Relaxed structures from a DFT study of an adlayer of atomic O on Si-terminated ZrSi2(021) (axes c < a < b)

They can include metastable forms and reference structures, such as a clean host or a free molecule. Learned potentials proposed many of the starting structures, and made any amorphous part.

A slab (O10Si36Zr18), relaxed in rev-vdW-DF2 with the first 30 atoms held:
64
Lattice="9.9472 0 0 -3.7619 9.2084 0 0 0 25" pbc="T T F"
Si 2.498 0.55 6
Si 4.559 3.619 6
Si 6.621 6.689 6
Si 7.399 1.712 6.352
Si -0.487 4.781 6.352
Si 1.575 7.851 6.352
Zr 9.669 0.187 7.045
Zr 1.783 3.256 7.045
Zr 3.845 6.326 7.045
Zr 4.782 1.242 7.301
Zr 6.844 4.311 7.301
Zr -1.041 7.381 7.301
Si -0.833 2.787 7.994
Si 1.229 5.856 7.994
Si 3.291 8.926 7.994
Si 2.007 0.879 8.345
Si 4.068 3.949 8.345
Si 6.13 7.018 8.345
Si 5.917 2.707 9.291
Si -1.969 5.777 9.291
Si 0.093 8.846 9.291
Si 8.756 0.8 9.642
Si 0.871 3.869 9.642
Si 2.932 6.939 9.642
Zr 3.141 2.345 10.335
Zr 5.202 5.414 10.335
Zr -2.683 8.484 10.335
Zr 6.14 0.33 10.591
Zr 8.202 3.4 10.591
Zr 0.316 6.469 10.591
Si 0.544 1.907 11.405
Si 2.579 4.918 11.402
Si 4.626 8.023 11.383
Si 5.491 3.013 11.627
Si -2.411 6.073 11.595
Si -0.409 9.156 11.605
Si -0.567 4.825 12.599
Si 1.349 7.904 12.629
Si 7.392 1.847 12.709
Si 2.288 2.942 12.876
Si 4.296 6.042 12.88
Si -3.668 9.14 12.919
Zr 4.543 1.345 13.485
Zr -1.359 7.547 13.52
Zr 6.588 4.529 13.556
Zr 3.506 8.546 14.148
Zr 1.757 5.509 14.158
Si 5.981 7.165 14.415
Zr -0.155 2.49 14.484
Si -1.048 5.273 14.934
Si 4.23 3.601 15.025
O 6.081 0.885 15.139
Si 6.856 2.342 15.205
Si 2.601 0.807 15.443
O 3.229 4.78 15.444
Si 0.365 7.929 15.415
O 0.331 4.426 15.466
O 1.884 7.351 15.535
O 4.883 7.788 15.463
O 3.702 2.091 15.565
O 1.122 1.433 15.662
O 5.825 3.592 15.738
O 8.303 2.206 15.893
O -0.385 8.932 16.523

A slab (O10Si36Zr18), relaxed in rev-vdW-DF2 with the first 30 atoms held:
64
Lattice="9.9472 0 0 -3.7619 9.2084 0 0 0 25" pbc="T T F"
Si 2.498 0.55 6
Si 4.559 3.619 6
Si 6.621 6.689 6
Si 7.399 1.712 6.352
Si -0.487 4.781 6.352
Si 1.575 7.851 6.352
Zr 9.669 0.187 7.045
Zr 1.783 3.256 7.045
Zr 3.845 6.326 7.045
Zr 4.782 1.242 7.301
Zr 6.844 4.311 7.301
Zr -1.041 7.381 7.301
Si -0.833 2.787 7.994
Si 1.229 5.856 7.994
Si 3.291 8.926 7.994
Si 2.007 0.879 8.345
Si 4.068 3.949 8.345
Si 6.13 7.018 8.345
Si 5.917 2.707 9.291
Si -1.969 5.777 9.291
Si 0.093 8.846 9.291
Si 8.756 0.8 9.642
Si 0.871 3.869 9.642
Si 2.932 6.939 9.642
Zr 3.141 2.345 10.335
Zr 5.202 5.414 10.335
Zr -2.683 8.484 10.335
Zr 6.14 0.33 10.591
Zr 8.202 3.4 10.591
Zr 0.316 6.469 10.591
Si 0.559 1.887 11.378
Si 2.566 4.914 11.395
Si 4.645 8.052 11.367
Si -2.407 6.088 11.548
Si 5.455 3.023 11.592
Si -0.371 9.107 11.659
Si -0.616 4.847 12.649
Si 7.285 1.956 12.746
Si 1.446 7.825 12.678
Si 2.33 2.923 12.918
Si 4.244 6.109 12.904
Si -3.51 9.08 12.926
Zr 6.547 4.623 13.396
Zr 4.628 1.41 13.539
Zr -1.359 7.411 13.596
Zr -0.214 2.427 14.103
Zr 3.738 8.838 14.159
Zr 1.666 5.425 14.305
Si 5.988 7.108 14.433
Si 4.331 3.869 14.761
Si 2.355 0.769 14.877
O 5.573 0.076 15.126
Si 6.83 2.66 15.213
Si -1.221 5.17 15.19
Si 0.756 8.03 15.242
O 0.094 4.172 15.409
O 1.022 1.423 15.489
O 7.955 1.521 15.466
O 3.05 4.486 15.512
O 4.955 7.843 15.474
O 5.217 2.661 15.703
O 7.377 4.205 15.66
O -0.776 8.576 15.727
O 1.45 6.756 15.911

A slab (O12Si36Zr18), relaxed in rev-vdW-DF2 with the first 30 atoms held:
66
Lattice="9.9472 0 0 -3.7619 9.2084 0 0 0 25" pbc="T T F"
Si 2.498 0.55 6
Si 4.559 3.619 6
Si 6.621 6.689 6
Si 7.399 1.712 6.352
Si -0.487 4.781 6.352
Si 1.575 7.851 6.352
Zr 9.669 0.187 7.045
Zr 1.783 3.256 7.045
Zr 3.845 6.326 7.045
Zr 4.782 1.242 7.301
Zr 6.844 4.311 7.301
Zr -1.041 7.381 7.301
Si -0.833 2.787 7.994
Si 1.229 5.856 7.994
Si 3.291 8.926 7.994
Si 2.007 0.879 8.345
Si 4.068 3.949 8.345
Si 6.13 7.018 8.345
Si 5.917 2.707 9.291
Si -1.969 5.777 9.291
Si 0.093 8.846 9.291
Si 8.756 0.8 9.642
Si 0.871 3.869 9.642
Si 2.932 6.939 9.642
Zr 3.141 2.345 10.335
Zr 5.202 5.414 10.335
Zr -2.683 8.484 10.335
Zr 6.14 0.33 10.591
Zr 8.202 3.4 10.591
Zr 0.316 6.469 10.591
Si 2.531 4.931 11.364
Si 4.665 8.01 11.38
Si 0.521 1.877 11.476
Si 5.466 3.04 11.593
Si -2.394 6.011 11.572
Si -0.362 9.131 11.651
Si 7.308 1.788 12.602
Si -0.49 4.859 12.586
Si 1.436 7.836 12.707
Si 2.283 3.009 12.895
Si 4.208 5.992 12.869
Si -3.557 9.096 12.902
Zr 4.57 1.554 13.518
Zr 6.632 4.41 13.552
Zr -1.393 7.439 13.579
Zr 3.817 8.671 13.966
Zr -0.399 2.372 14.367
O 6.929 6.493 14.57
Si 2.426 0.825 14.902
Si 5.34 6.367 14.947
Zr 2.234 4.921 14.956
O 7.99 3.857 15.11
Si -0.858 5.152 15.125
Si 0.87 8.034 15.085
O 5.688 0.137 15.34
O 8.007 1.22 15.47
O 1.009 1.343 15.492
Si 6.444 1.695 15.517
O 0.444 4.136 15.507
O 5.455 4.842 15.618
O 4.59 7.587 15.635
O -0.656 8.56 15.637
Si 4.642 3.334 15.734
O 1.562 6.709 15.719
O 3.21 3.909 16.317
O 5.711 2.498 16.766

A slab (O12Si36Zr18), relaxed in rev-vdW-DF2 with the first 30 atoms held:
66
Lattice="9.9472 0 0 -3.7619 9.2084 0 0 0 25" pbc="T T F"
Si 2.498 0.55 6
Si 4.559 3.619 6
Si 6.621 6.689 6
Si 7.399 1.712 6.352
Si -0.487 4.781 6.352
Si 1.575 7.851 6.352
Zr 9.669 0.187 7.045
Zr 1.783 3.256 7.045
Zr 3.845 6.326 7.045
Zr 4.782 1.242 7.301
Zr 6.844 4.311 7.301
Zr -1.041 7.381 7.301
Si -0.833 2.787 7.994
Si 1.229 5.856 7.994
Si 3.291 8.926 7.994
Si 2.007 0.879 8.345
Si 4.068 3.949 8.345
Si 6.13 7.018 8.345
Si 5.917 2.707 9.291
Si -1.969 5.777 9.291
Si 0.093 8.846 9.291
Si 8.756 0.8 9.642
Si 0.871 3.869 9.642
Si 2.932 6.939 9.642
Zr 3.141 2.345 10.335
Zr 5.202 5.414 10.335
Zr -2.683 8.484 10.335
Zr 6.14 0.33 10.591
Zr 8.202 3.4 10.591
Zr 0.316 6.469 10.591
Si 2.591 4.937 11.444
Si 4.659 8.036 11.362
Si 0.526 1.899 11.454
Si 5.446 3.039 11.629
Si -2.407 6.07 11.558
Si -0.403 9.154 11.613
Si 7.289 1.794 12.586
Si -0.558 4.853 12.617
Si 1.446 7.998 12.672
Si 4.379 5.956 12.932
Si -3.587 9.054 12.862
Si 2.247 2.932 12.964
Zr 4.487 1.4 13.547
Zr 6.797 4.493 13.517
Zr -1.393 7.466 13.495
Zr 1.78 5.575 14.206
Zr 4.001 8.567 14.393
Zr -0.163 2.641 14.608
Si 2.137 0.436 14.972
Si 6.933 2.095 14.973
O 5.291 3.003 14.998
Si 4.568 4.57 15
O 6.021 0.638 15.147
Si 6.49 6.92 15.101
Si 1.09 8.397 15.137
O 7.811 3.526 15.181
O 0.084 6.941 15.222
O 8.336 1.223 15.361
O 2.43 7.447 15.445
O 0.32 4.468 15.548
O 3.107 4.683 15.608
O 5.903 5.379 15.61
O 3.691 0.317 15.733
O 1.176 1.549 15.663
O 5.312 7.875 15.706
Si -0.776 5.645 16.108

A slab (O12Si36Zr18), relaxed in rev-vdW-DF2 with the first 30 atoms held:
66
Lattice="9.9472 0 0 -3.7619 9.2084 0 0 0 25" pbc="T T F"
Si 2.498 0.55 6
Si 4.559 3.619 6
Si 6.621 6.689 6
Si 7.399 1.712 6.352
Si -0.487 4.781 6.352
Si 1.575 7.851 6.352
Zr 9.669 0.187 7.045
Zr 1.783 3.256 7.045
Zr 3.845 6.326 7.045
Zr 4.782 1.242 7.301
Zr 6.844 4.311 7.301
Zr -1.041 7.381 7.301
Si -0.833 2.787 7.994
Si 1.229 5.856 7.994
Si 3.291 8.926 7.994
Si 2.007 0.879 8.345
Si 4.068 3.949 8.345
Si 6.13 7.018 8.345
Si 5.917 2.707 9.291
Si -1.969 5.777 9.291
Si 0.093 8.846 9.291
Si 8.756 0.8 9.642
Si 0.871 3.869 9.642
Si 2.932 6.939 9.642
Zr 3.141 2.345 10.335
Zr 5.202 5.414 10.335
Zr -2.683 8.484 10.335
Zr 6.14 0.33 10.591
Zr 8.202 3.4 10.591
Zr 0.316 6.469 10.591
Si 0.545 1.856 11.44
Si 2.564 4.913 11.38
Si 4.623 8.07 11.395
Si 5.554 3.021 11.606
Si 7.473 6.04 11.577
Si -0.35 9.181 11.672
Si -0.634 4.812 12.581
Si 7.392 1.824 12.663
Si 1.524 7.957 12.714
Si 4.187 6.07 12.827
Si 2.302 2.889 12.865
Si -3.663 9.05 12.935
Zr -1.463 7.469 13.443
Zr 6.653 4.538 13.645
Zr 4.681 1.525 13.657
Zr 1.554 5.413 14.021
Zr -0.105 2.539 14.168
O 4.818 3.431 14.59
Si 4.241 4.938 14.927
Si 2.15 0.384 14.961
Zr 4.114 9.005 15.003
Si 1.006 8.259 15.09
O 0.077 6.835 15.191
O 6.158 1.254 15.324
Si 7.181 2.562 15.336
O 1.307 1.645 15.468
O 0.001 4.347 15.506
Si -1.13 5.532 15.451
O 2.811 4.968 15.621
O 5.634 5.554 15.578
Si 6.664 6.934 15.563
O 3.752 0.282 15.657
O 8.544 1.647 15.72
O 2.47 7.92 15.691
O 5.553 8.072 16.012
O -2.093 6.24 16.615

A slab (O12Si36Zr18), relaxed in rev-vdW-DF2 with the first 30 atoms held:
66
Lattice="9.9472 0 0 -3.7619 9.2084 0 0 0 25" pbc="T T F"
Si 2.498 0.55 6
Si 4.559 3.619 6
Si 6.621 6.689 6
Si 7.399 1.712 6.352
Si -0.487 4.781 6.352
Si 1.575 7.851 6.352
Zr 9.669 0.187 7.045
Zr 1.783 3.256 7.045
Zr 3.845 6.326 7.045
Zr 4.782 1.242 7.301
Zr 6.844 4.311 7.301
Zr -1.041 7.381 7.301
Si -0.833 2.787 7.994
Si 1.229 5.856 7.994
Si 3.291 8.926 7.994
Si 2.007 0.879 8.345
Si 4.068 3.949 8.345
Si 6.13 7.018 8.345
Si 5.917 2.707 9.291
Si -1.969 5.777 9.291
Si 0.093 8.846 9.291
Si 8.756 0.8 9.642
Si 0.871 3.869 9.642
Si 2.932 6.939 9.642
Zr 3.141 2.345 10.335
Zr 5.202 5.414 10.335
Zr -2.683 8.484 10.335
Zr 6.14 0.33 10.591
Zr 8.202 3.4 10.591
Zr 0.316 6.469 10.591
Si 0.561 1.932 11.338
Si 4.626 7.969 11.291
Si 2.637 4.98 11.434
Si 5.424 3.003 11.636
Si -2.41 6.082 11.61
Si -0.357 9.131 11.613
Si 7.298 1.611 12.705
Si -0.555 4.94 12.677
Si 1.452 7.938 12.671
Si -3.65 9.181 12.836
Si 4.413 6.083 12.9
Si 2.274 2.91 12.981
Zr 6.722 4.421 13.491
Zr -1.323 7.556 13.525
Zr 4.536 1.304 13.587
O 8.693 0.761 13.705
Zr 1.861 5.573 14.113
Si 1.856 0.773 14.49
Zr -0.22 3.031 14.684
Zr 4.021 8.34 15.009
O 7.759 3.249 15.206
Si 4.72 4.111 15.181
Si 6.685 6.403 15.382
O 4.728 0.465 15.51
O 0.895 1.62 15.548
Si 6.568 2.088 15.457
O 3.24 4.665 15.476
O 2.3 7.364 15.485
Si 0.751 8.059 15.519
O 0.176 4.789 15.687
Si -0.78 6.175 15.928
O 5.459 7.394 15.921
O 7.344 0.789 16.068
O 5.348 2.939 16.236
O -2.254 5.879 16.641
O 0.07 7.295 16.837

A slab (O14Si36Zr18), relaxed in rev-vdW-DF2 with the first 30 atoms held:
68
Lattice="9.9472 0 0 -3.7619 9.2084 0 0 0 25" pbc="T T F"
Si 2.498 0.55 6
Si 4.559 3.619 6
Si 6.621 6.689 6
Si 7.399 1.712 6.352
Si -0.487 4.781 6.352
Si 1.575 7.851 6.352
Zr 9.669 0.187 7.045
Zr 1.783 3.256 7.045
Zr 3.845 6.326 7.045
Zr 4.782 1.242 7.301
Zr 6.844 4.311 7.301
Zr -1.041 7.381 7.301
Si -0.833 2.787 7.994
Si 1.229 5.856 7.994
Si 3.291 8.926 7.994
Si 2.007 0.879 8.345
Si 4.068 3.949 8.345
Si 6.13 7.018 8.345
Si 5.917 2.707 9.291
Si -1.969 5.777 9.291
Si 0.093 8.846 9.291
Si 8.756 0.8 9.642
Si 0.871 3.869 9.642
Si 2.932 6.939 9.642
Zr 3.141 2.345 10.335
Zr 5.202 5.414 10.335
Zr -2.683 8.484 10.335
Zr 6.14 0.33 10.591
Zr 8.202 3.4 10.591
Zr 0.316 6.469 10.591
Si 0.528 1.827 11.41
Si 4.646 8.07 11.42
Si 5.51 3.03 11.508
Si 2.556 4.976 11.475
Si -2.375 6.03 11.58
Si -0.359 9.113 11.746
Si 7.28 1.878 12.593
Si -0.561 4.773 12.656
Si 1.502 7.718 12.676
Si 2.158 2.964 12.873
Si 4.264 6.177 12.913
Si -3.508 9.027 12.882
Zr 4.638 1.675 13.541
Zr 6.635 4.432 13.482
Zr -1.361 7.26 13.699
Zr -0.338 2.235 14.124
Zr 3.711 8.945 14.165
O 4.698 3.65 14.312
O 6.92 6.342 14.76
O 5.521 0.3 15.006
Si 2.507 0.89 15.011
Zr 1.483 5.021 15.003
Si 5.324 6.591 15.095
Si 0.917 8.09 15.056
O 0.981 1.153 15.398
O -0.53 6.002 15.415
O 7.873 1.53 15.575
Si -1.336 4.582 15.586
O 4.886 8.054 15.561
O -0.653 8.566 15.573
O 0.103 3.679 15.651
O 1.842 6.932 15.724
Si 4.417 3.94 15.919
Si 7.011 2.864 15.977
O 2.814 3.976 16.111
O 4.964 5.451 16.216
O 5.45 2.823 16.593
O 7.824 3.99 16.93

A slab (O14Si36Zr18), relaxed in rev-vdW-DF2 with the first 30 atoms held:
68
Lattice="9.9472 0 0 -3.7619 9.2084 0 0 0 25" pbc="T T F"
Si 2.498 0.55 6
Si 4.559 3.619 6
Si 6.621 6.689 6
Si 7.399 1.712 6.352
Si -0.487 4.781 6.352
Si 1.575 7.851 6.352
Zr 9.669 0.187 7.045
Zr 1.783 3.256 7.045
Zr 3.845 6.326 7.045
Zr 4.782 1.242 7.301
Zr 6.844 4.311 7.301
Zr -1.041 7.381 7.301
Si -0.833 2.787 7.994
Si 1.229 5.856 7.994
Si 3.291 8.926 7.994
Si 2.007 0.879 8.345
Si 4.068 3.949 8.345
Si 6.13 7.018 8.345
Si 5.917 2.707 9.291
Si -1.969 5.777 9.291
Si 0.093 8.846 9.291
Si 8.756 0.8 9.642
Si 0.871 3.869 9.642
Si 2.932 6.939 9.642
Zr 3.141 2.345 10.335
Zr 5.202 5.414 10.335
Zr -2.683 8.484 10.335
Zr 6.14 0.33 10.591
Zr 8.202 3.4 10.591
Zr 0.316 6.469 10.591
Si 0.528 1.827 11.409
Si 4.647 8.07 11.42
Si 5.51 3.03 11.509
Si 2.557 4.977 11.473
Si -2.375 6.031 11.581
Si -0.359 9.112 11.744
Si 7.281 1.879 12.594
Si -0.56 4.773 12.656
Si 1.502 7.718 12.677
Si 2.158 2.966 12.872
Si 4.264 6.177 12.913
Si -3.505 9.028 12.882
Zr 4.636 1.672 13.54
Zr 6.636 4.432 13.481
Zr -1.359 7.261 13.699
Zr -0.335 2.236 14.124
Zr 3.713 8.946 14.164
O 4.696 3.649 14.308
O 6.922 6.342 14.76
O 5.523 0.3 15.006
Si 2.512 0.893 15.019
Zr 1.484 5.021 15.004
Si 5.325 6.59 15.094
Si 0.917 8.09 15.057
O 0.983 1.155 15.399
O -0.529 6.003 15.414
O 7.875 1.53 15.573
Si -1.335 4.583 15.585
O 4.888 8.053 15.56
O -0.651 8.566 15.577
O 0.103 3.68 15.651
O 1.842 6.932 15.725
Si 4.418 3.939 15.916
Si 7.012 2.865 15.972
O 2.816 3.975 16.111
O 4.965 5.449 16.214
O 5.451 2.821 16.589
O 7.823 3.991 16.927

A slab (O14Si36Zr18), relaxed in rev-vdW-DF2 with the first 30 atoms held:
68
Lattice="9.9472 0 0 -3.7619 9.2084 0 0 0 25" pbc="T T F"
Si 2.498 0.55 6
Si 4.559 3.619 6
Si 6.621 6.689 6
Si 7.399 1.712 6.352
Si -0.487 4.781 6.352
Si 1.575 7.851 6.352
Zr 9.669 0.187 7.045
Zr 1.783 3.256 7.045
Zr 3.845 6.326 7.045
Zr 4.782 1.242 7.301
Zr 6.844 4.311 7.301
Zr -1.041 7.381 7.301
Si -0.833 2.787 7.994
Si 1.229 5.856 7.994
Si 3.291 8.926 7.994
Si 2.007 0.879 8.345
Si 4.068 3.949 8.345
Si 6.13 7.018 8.345
Si 5.917 2.707 9.291
Si -1.969 5.777 9.291
Si 0.093 8.846 9.291
Si 8.756 0.8 9.642
Si 0.871 3.869 9.642
Si 2.932 6.939 9.642
Zr 3.141 2.345 10.335
Zr 5.202 5.414 10.335
Zr -2.683 8.484 10.335
Zr 6.14 0.33 10.591
Zr 8.202 3.4 10.591
Zr 0.316 6.469 10.591
Si 4.617 8.013 11.346
Si 0.492 1.833 11.421
Si 2.596 4.983 11.382
Si 5.537 3.047 11.516
Si -2.405 6.057 11.571
Si -0.356 9.153 11.692
Si 7.325 1.833 12.596
Si 1.44 7.762 12.615
Si -0.632 4.78 12.663
Si 4.252 6.134 12.863
Si 1.958 3.052 12.955
Si -3.614 9.07 12.952
Zr 4.729 1.649 13.512
Zr 6.609 4.507 13.509
Zr -1.315 7.328 13.609
Zr 3.626 8.651 13.975
O 2.711 1.898 14.137
Zr -0.622 2.28 14.397
O 4.769 3.587 14.386
Si 1.859 0.564 14.73
O 6.99 6.427 14.796
Zr 1.452 5.155 14.905
O 5.583 0.406 14.967
Si 5.373 6.849 15.036
Si 0.87 8.243 14.979
O -0.47 6.243 15.385
O 1.955 7.138 15.531
O -0.665 8.853 15.48
O 0.681 1.194 15.613
O 0.015 3.904 15.646
Si -1.4 4.881 15.575
O 7.872 1.831 15.944
Si 4.409 4.124 15.917
O 2.802 4.181 16.044
O 4.946 5.656 16.11
Si 7.012 3.171 16.226
O 5.441 3.129 16.773
O 7.8 4.433 17.005

A slab (O16Si36Zr18), relaxed in rev-vdW-DF2 with the first 30 atoms held:
70
Lattice="9.9472 0 0 -3.7619 9.2084 0 0 0 25" pbc="T T F"
Si 2.498 0.55 6
Si 4.559 3.619 6
Si 6.621 6.689 6
Si 7.399 1.712 6.352
Si -0.487 4.781 6.352
Si 1.575 7.851 6.352
Zr 9.669 0.187 7.045
Zr 1.783 3.256 7.045
Zr 3.845 6.326 7.045
Zr 4.782 1.242 7.301
Zr 6.844 4.311 7.301
Zr -1.041 7.381 7.301
Si -0.833 2.787 7.994
Si 1.229 5.856 7.994
Si 3.291 8.926 7.994
Si 2.007 0.879 8.345
Si 4.068 3.949 8.345
Si 6.13 7.018 8.345
Si 5.917 2.707 9.291
Si -1.969 5.777 9.291
Si 0.093 8.846 9.291
Si 8.756 0.8 9.642
Si 0.871 3.869 9.642
Si 2.932 6.939 9.642
Zr 3.141 2.345 10.335
Zr 5.202 5.414 10.335
Zr -2.683 8.484 10.335
Zr 6.14 0.33 10.591
Zr 8.202 3.4 10.591
Zr 0.316 6.469 10.591
Si 0.54 1.921 11.36
Si 2.589 4.982 11.392
Si 4.636 7.997 11.376
Si 5.491 3.034 11.505
Si -2.413 6.07 11.598
Si -0.328 9.12 11.672
Si 7.288 1.842 12.584
Si 1.463 7.736 12.635
Si -0.618 4.751 12.678
Si 9.839 0.15 12.844
Si 4.261 6.145 12.916
Si 1.87 3.125 13.06
Zr 4.709 1.606 13.495
Zr 6.582 4.402 13.466
Zr -1.213 7.229 13.628
O -2.587 8.825 13.924
Zr 3.612 8.708 14.02
O 2.674 1.842 14.09
O 4.733 3.531 14.419
Zr -0.772 2.416 14.525
O 7.011 6.193 14.933
O 5.577 0.397 14.987
Si 1.885 0.693 15.006
Si 0.837 8.252 15.047
Zr 1.343 5.127 15.119
Si 5.357 6.548 15.059
O 4.992 8.065 15.404
O -0.57 6.292 15.472
O -0.657 8.958 15.622
O 0.663 1.419 15.695
Si -1.62 5.002 15.65
O 1.841 7.104 15.656
O -0.174 3.994 15.807
Si 4.316 3.984 15.963
O 7.831 1.839 16.074
O 2.715 4.019 16.129
O 4.828 5.518 16.202
Si 6.93 3.149 16.32
O 5.354 3.001 16.815
O 7.585 4.493 17.068

A slab (O16Si36Zr18), relaxed in rev-vdW-DF2 with the first 30 atoms held:
70
Lattice="9.9472 0 0 -3.7619 9.2084 0 0 0 25" pbc="T T F"
Si 2.498 0.55 6
Si 4.559 3.619 6
Si 6.621 6.689 6
Si 7.399 1.712 6.352
Si -0.487 4.781 6.352
Si 1.575 7.851 6.352
Zr 9.669 0.187 7.045
Zr 1.783 3.256 7.045
Zr 3.845 6.326 7.045
Zr 4.782 1.242 7.301
Zr 6.844 4.311 7.301
Zr -1.041 7.381 7.301
Si -0.833 2.787 7.994
Si 1.229 5.856 7.994
Si 3.291 8.926 7.994
Si 2.007 0.879 8.345
Si 4.068 3.949 8.345
Si 6.13 7.018 8.345
Si 5.917 2.707 9.291
Si -1.969 5.777 9.291
Si 0.093 8.846 9.291
Si 8.756 0.8 9.642
Si 0.871 3.869 9.642
Si 2.932 6.939 9.642
Zr 3.141 2.345 10.335
Zr 5.202 5.414 10.335
Zr -2.683 8.484 10.335
Zr 6.14 0.33 10.591
Zr 8.202 3.4 10.591
Zr 0.316 6.469 10.591
Si 2.607 4.999 11.306
Si 0.558 1.919 11.377
Si 4.615 7.95 11.411
Si 5.496 2.966 11.511
Si -2.445 6.098 11.615
Si -0.269 9.162 11.653
Si 7.386 1.737 12.568
Si 1.519 7.809 12.62
Si -0.614 4.802 12.672
Si 9.881 0.091 12.811
Si 4.2 6.04 12.93
Si 2.017 3.104 13.008
Zr 6.457 4.406 13.377
Zr -1.091 7.356 13.505
Zr 4.815 1.629 13.611
O -2.54 8.824 13.888
O 2.768 1.81 14.079
Zr -0.503 2.451 14.334
Zr 3.788 8.61 14.285
O 4.619 3.671 14.474
Si 1.974 0.655 14.976
O 5.625 0.293 15.113
Zr 1.938 5.106 15.144
Si 1.012 8.039 15.051
O 7.698 3.779 15.205
Si -1.129 5.186 15.182
Si 6.029 6.347 15.232
O 0.163 6.476 15.209
O 5.34 7.815 15.326
Si 6.718 2.306 15.443
O -0.575 8.827 15.435
O 2.391 7.153 15.519
O 7.989 1.282 15.575
O 0.808 1.448 15.682
O 0.115 4.177 15.704
O -2.227 6.375 15.661
Si 4.642 3.975 16.118
O 5.358 5.4 16.436
O 3.054 4.131 16.471
O 5.637 2.752 16.658

A slab (O16Si36Zr18), relaxed in rev-vdW-DF2 with the first 30 atoms held:
70
Lattice="9.9472 0 0 -3.7619 9.2084 0 0 0 25" pbc="T T F"
Si 2.498 0.55 6
Si 4.559 3.619 6
Si 6.621 6.689 6
Si 7.399 1.712 6.352
Si -0.487 4.781 6.352
Si 1.575 7.851 6.352
Zr 9.669 0.187 7.045
Zr 1.783 3.256 7.045
Zr 3.845 6.326 7.045
Zr 4.782 1.242 7.301
Zr 6.844 4.311 7.301
Zr -1.041 7.381 7.301
Si -0.833 2.787 7.994
Si 1.229 5.856 7.994
Si 3.291 8.926 7.994
Si 2.007 0.879 8.345
Si 4.068 3.949 8.345
Si 6.13 7.018 8.345
Si 5.917 2.707 9.291
Si -1.969 5.777 9.291
Si 0.093 8.846 9.291
Si 8.756 0.8 9.642
Si 0.871 3.869 9.642
Si 2.932 6.939 9.642
Zr 3.141 2.345 10.335
Zr 5.202 5.414 10.335
Zr -2.683 8.484 10.335
Zr 6.14 0.33 10.591
Zr 8.202 3.4 10.591
Zr 0.316 6.469 10.591
Si 0.543 1.908 11.377
Si 2.591 4.991 11.402
Si 4.613 8.002 11.396
Si 5.479 3.041 11.482
Si -2.408 6.058 11.596
Si -0.302 9.092 11.687
Si 7.248 1.876 12.564
Si -0.59 4.753 12.642
Si 1.52 7.719 12.681
Si 9.877 0.083 12.803
Si 4.222 6.175 12.935
Si 1.975 3.034 13.04
Zr 6.548 4.409 13.45
Zr 4.697 1.643 13.484
Zr -1.217 7.164 13.676
O -2.583 8.755 13.894
O 2.7 1.758 14.161
Zr -0.611 2.423 14.229
Zr 3.643 8.91 14.178
O 4.556 3.644 14.257
O 6.983 6.14 14.927
O 5.466 0.382 15.002
Si 1.852 0.614 15.023
Zr 1.338 5.107 15.117
Si 5.344 6.522 15.075
Si 0.811 8.2 15.091
O 5.016 8.043 15.434
O -0.602 6.167 15.487
O 0.611 1.349 15.641
O 7.756 1.583 15.649
Si -1.603 4.827 15.576
O -0.729 8.817 15.629
O -0.141 3.875 15.705
O 1.768 7.069 15.771
Si 4.276 3.942 15.874
Si 6.869 2.923 15.962
O 2.684 3.993 16.127
O 4.819 5.455 16.19
O 5.296 2.824 16.554
O 7.559 4.154 16.888

A slab (O20Si36Zr18), relaxed in rev-vdW-DF2 with the first 30 atoms held:
74
Lattice="9.9472 0 0 -3.7619 9.2084 0 0 0 25" pbc="T T F"
Si 2.498 0.55 6
Si 4.559 3.619 6
Si 6.621 6.689 6
Si 7.399 1.712 6.352
Si -0.487 4.781 6.352
Si 1.575 7.851 6.352
Zr 9.669 0.187 7.045
Zr 1.783 3.256 7.045
Zr 3.845 6.326 7.045
Zr 4.782 1.242 7.301
Zr 6.844 4.311 7.301
Zr -1.041 7.381 7.301
Si -0.833 2.787 7.994
Si 1.229 5.856 7.994
Si 3.291 8.926 7.994
Si 2.007 0.879 8.345
Si 4.068 3.949 8.345
Si 6.13 7.018 8.345
Si 5.917 2.707 9.291
Si -1.969 5.777 9.291
Si 0.093 8.846 9.291
Si 8.756 0.8 9.642
Si 0.871 3.869 9.642
Si 2.932 6.939 9.642
Zr 3.141 2.345 10.335
Zr 5.202 5.414 10.335
Zr -2.683 8.484 10.335
Zr 6.14 0.33 10.591
Zr 8.202 3.4 10.591
Zr 0.316 6.469 10.591
Si 0.495 1.816 11.181
Si 2.603 4.953 11.236
Si 4.648 8.037 11.376
Si 5.461 3.013 11.583
Si -0.318 9.133 11.639
Si -2.396 6.067 11.65
Si 7.333 1.828 12.614
Si 1.474 7.915 12.721
Si 1.551 3.181 12.824
Si -0.56 4.777 12.765
Si 9.781 0.28 12.962
Si 3.655 6.228 13.081
Zr 4.658 1.514 13.636
Zr 6.699 4.309 13.559
Zr -1.028 7.365 13.59
O 2.557 2.081 13.849
O 5.237 5.885 13.852
O -2.568 8.939 13.992
O 2.715 5.356 14.223
Zr 3.597 8.822 14.339
O 4.781 3.363 14.736
Si 1.956 0.917 14.893
Zr -0.705 2.614 15.09
O 3.394 0.126 15.194
O 5.895 0.97 15.248
O 7.392 6.21 15.165
O 7.314 3.484 15.391
Si 5.718 6.472 15.367
O 5.096 7.928 15.449
Zr 1.728 5.508 15.84
O -0.226 6.888 15.783
O 2.08 7.593 15.796
O 0.931 1.649 15.857
O -0.198 4.485 15.933
Si 6.622 2.156 16.177
O 8.084 1.41 16.328
Si 4.535 3.908 16.299
Si 0.634 8.341 16.336
Si -1.359 5.716 16.392
O 5.203 5.403 16.454
O 2.967 4.161 16.685
O 5.469 2.81 17.139
O -1.896 5.681 17.814
O 0.536 8.871 17.76
